Relaxed structures: Sn(100) on VN(001) (rock salt structure)

The metal film is strained to fit the substrate, and the learned potential PET-MAD placed it. DFT then relaxed the substrate's upper half and the film's two nearest planes, with the rest of the film rigid.

The substrate's slab alone (36 N and 36 V atoms), relaxed in r2SCAN+rVV10:
72
Lattice="2.894 5.788 0 -11.576 2.894 0 0 0 29.0565" pbc="T T F"
N -11.565 2.893 5.5
N -8.671 2.893 5.5
N -5.777 2.893 5.5
N -2.883 2.893 5.5
N 0.011 2.893 5.5
N -8.671 5.787 5.5
N -5.777 5.787 5.5
N -2.883 5.787 5.5
N 0.011 5.787 5.5
V -4.327 1.445 5.735
V -1.433 1.445 5.735
V -10.115 4.339 5.735
V -7.221 4.339 5.735
V -4.327 4.339 5.735
V -1.433 4.339 5.735
V 1.461 4.339 5.735
V -7.221 7.233 5.735
V -4.327 7.233 5.735
V 0 0 7.63
N -4.341 1.447 7.63
N -1.447 1.447 7.63
V -8.682 2.894 7.63
V -5.788 2.894 7.63
V -2.894 2.894 7.63
V 0 2.894 7.63
N -10.129 4.341 7.63
N -7.235 4.341 7.63
N -4.341 4.341 7.63
N -1.447 4.341 7.63
N 1.447 4.341 7.63
V -8.682 5.788 7.63
V -5.788 5.788 7.63
V -2.894 5.788 7.63
V 0 5.788 7.63
N -7.235 7.235 7.63
N -4.341 7.235 7.63
N -11.571 2.892 9.725
N -8.67 2.908 9.698
N -5.791 2.863 9.716
N -2.875 2.927 9.693
N -0.015 2.859 9.703
N -8.656 5.825 9.703
N -5.796 5.759 9.693
N -2.879 5.814 9.716
N 0.003 5.774 9.7
V -1.504 1.427 9.816
V -4.278 1.485 9.837
V -7.25 4.334 9.765
V -4.338 4.338 9.79
V 1.431 4.304 9.823
V -10.1 4.374 9.816
V -1.416 4.353 9.775
V -4.388 7.195 9.84
V -7.167 7.262 9.828
V -8.716 2.842 11.629
V -2.943 2.839 11.619
V -5.701 2.852 11.628
V 0.087 2.873 11.623
V -8.766 5.818 11.623
V -2.965 5.826 11.629
V 0.017 5.834 11.632
V -5.743 5.855 11.619
V -8.667 8.669 11.636
N -7.222 4.346 11.746
N -1.456 4.329 11.768
N -4.341 1.393 11.943
N -1.418 1.474 11.879
N -10.104 4.311 11.911
N -4.341 4.346 11.875
N 1.426 4.378 11.918
N -7.258 7.197 11.908
N -4.332 7.292 11.938

The strained film alone (32 Sn atoms), relaxed in r2SCAN+rVV10:
32
Lattice="2.894 5.788 0 -11.576 2.894 0 0 0 29.0565" pbc="T T F"
Sn -11.458 2.885 14.598
Sn -8.181 2.873 14.592
Sn -1.598 2.892 14.602
Sn -4.977 2.951 14.624
Sn -6.67 5.727 14.614
Sn -10.046 5.814 14.602
Sn -3.452 5.809 14.599
Sn -0.174 5.811 14.584
Sn -5.079 2.602 17.547
Sn -8.107 3.179 17.528
Sn -1.545 3.162 17.545
Sn -10.091 5.524 17.544
Sn -3.529 5.501 17.532
Sn -6.559 6.074 17.541
Sn -0.082 6.108 17.524
Sn -8.652 8.365 17.535
Sn -8.352 2.537 20.485
Sn -1.841 2.537 20.485
Sn -11.246 3.26 20.485
Sn -4.735 3.26 20.485
Sn -6.905 5.431 20.485
Sn -0.394 5.431 20.485
Sn -9.799 6.154 20.485
Sn -3.288 6.154 20.485
Sn -5.096 2.537 23.419
Sn -7.99 3.26 23.419
Sn -1.479 3.26 23.419
Sn -10.161 5.431 23.419
Sn -3.649 5.431 23.419
Sn -6.543 6.154 23.419
Sn -0.032 6.154 23.419
Sn -8.714 8.325 23.419

The substrate's slab alone (36 N and 36 V atoms), relaxed in r2SCAN+rVV10:
72
Lattice="2.894 5.788 0 -11.576 2.894 0 0 0 29.0565" pbc="T T F"
N -11.565 2.893 5.5
N -8.671 2.893 5.5
N -5.777 2.893 5.5
N -2.883 2.893 5.5
N 0.011 2.893 5.5
N -8.671 5.787 5.5
N -5.777 5.787 5.5
N -2.883 5.787 5.5
N 0.011 5.787 5.5
V -4.327 1.445 5.735
V -1.433 1.445 5.735
V -10.115 4.339 5.735
V -7.221 4.339 5.735
V -4.327 4.339 5.735
V -1.433 4.339 5.735
V 1.461 4.339 5.735
V -7.221 7.233 5.735
V -4.327 7.233 5.735
V 0 0 7.63
N -4.341 1.447 7.63
N -1.447 1.447 7.63
V -8.682 2.894 7.63
V -5.788 2.894 7.63
V -2.894 2.894 7.63
V 0 2.894 7.63
N -10.129 4.341 7.63
N -7.235 4.341 7.63
N -4.341 4.341 7.63
N -1.447 4.341 7.63
N 1.447 4.341 7.63
V -8.682 5.788 7.63
V -5.788 5.788 7.63
V -2.894 5.788 7.63
V 0 5.788 7.63
N -7.235 7.235 7.63
N -4.341 7.235 7.63
N -11.555 2.896 9.703
N -8.661 2.896 9.703
N -5.767 2.896 9.703
N -2.873 2.896 9.703
N 0.021 2.896 9.703
N -8.661 5.79 9.703
N -5.767 5.79 9.703
N -2.873 5.79 9.703
N 0.021 5.79 9.703
V -4.315 1.449 9.8
V -1.421 1.449 9.8
V -10.103 4.343 9.8
V -7.209 4.343 9.8
V -4.315 4.343 9.8
V -1.421 4.343 9.8
V 1.473 4.343 9.8
V -7.209 7.237 9.8
V -4.315 7.237 9.8
V -8.693 2.891 11.623
V -5.799 2.891 11.623
V -2.905 2.891 11.623
V -0.011 2.891 11.623
V -8.693 5.785 11.623
V -5.799 5.785 11.623
V -2.905 5.785 11.623
V -0.011 5.785 11.623
V 2.883 5.785 11.623
N -4.343 1.445 11.871
N -1.449 1.445 11.871
N -10.131 4.339 11.871
N -7.237 4.339 11.871
N -4.343 4.339 11.871
N -1.449 4.339 11.871
N 1.445 4.339 11.871
N -7.237 7.233 11.871
N -4.343 7.233 11.871

The strained film alone (32 Sn atoms), relaxed in r2SCAN+rVV10:
32
Lattice="2.894 5.788 0 -11.576 2.894 0 0 0 29.0565" pbc="T T F"
Sn -1.952 2.027 14.078
Sn -4.929 2.702 14.084
Sn -7.016 4.921 14.078
Sn -0.505 4.921 14.078
Sn -9.993 5.596 14.084
Sn -3.482 5.596 14.084
Sn -5.569 7.815 14.078
Sn -8.546 8.49 14.084
Sn -5.225 1.998 16.977
Sn -8.152 2.731 16.972
Sn -1.64 2.731 16.972
Sn -10.289 4.892 16.977
Sn -3.778 4.892 16.977
Sn -6.705 5.625 16.972
Sn -0.193 5.625 16.972
Sn -8.842 7.786 16.977
Sn -1.986 2.005 19.898
Sn -4.88 2.728 19.898
Sn -7.051 4.899 19.898
Sn -0.539 4.899 19.898
Sn -9.945 5.622 19.898
Sn -3.433 5.622 19.898
Sn -5.604 7.793 19.898
Sn -8.498 8.516 19.898
Sn -5.242 2.005 22.832
Sn -8.136 2.728 22.832
Sn -1.625 2.728 22.832
Sn -10.306 4.899 22.832
Sn -3.795 4.899 22.832
Sn -6.689 5.622 22.832
Sn -0.178 5.622 22.832
Sn -8.86 7.793 22.832
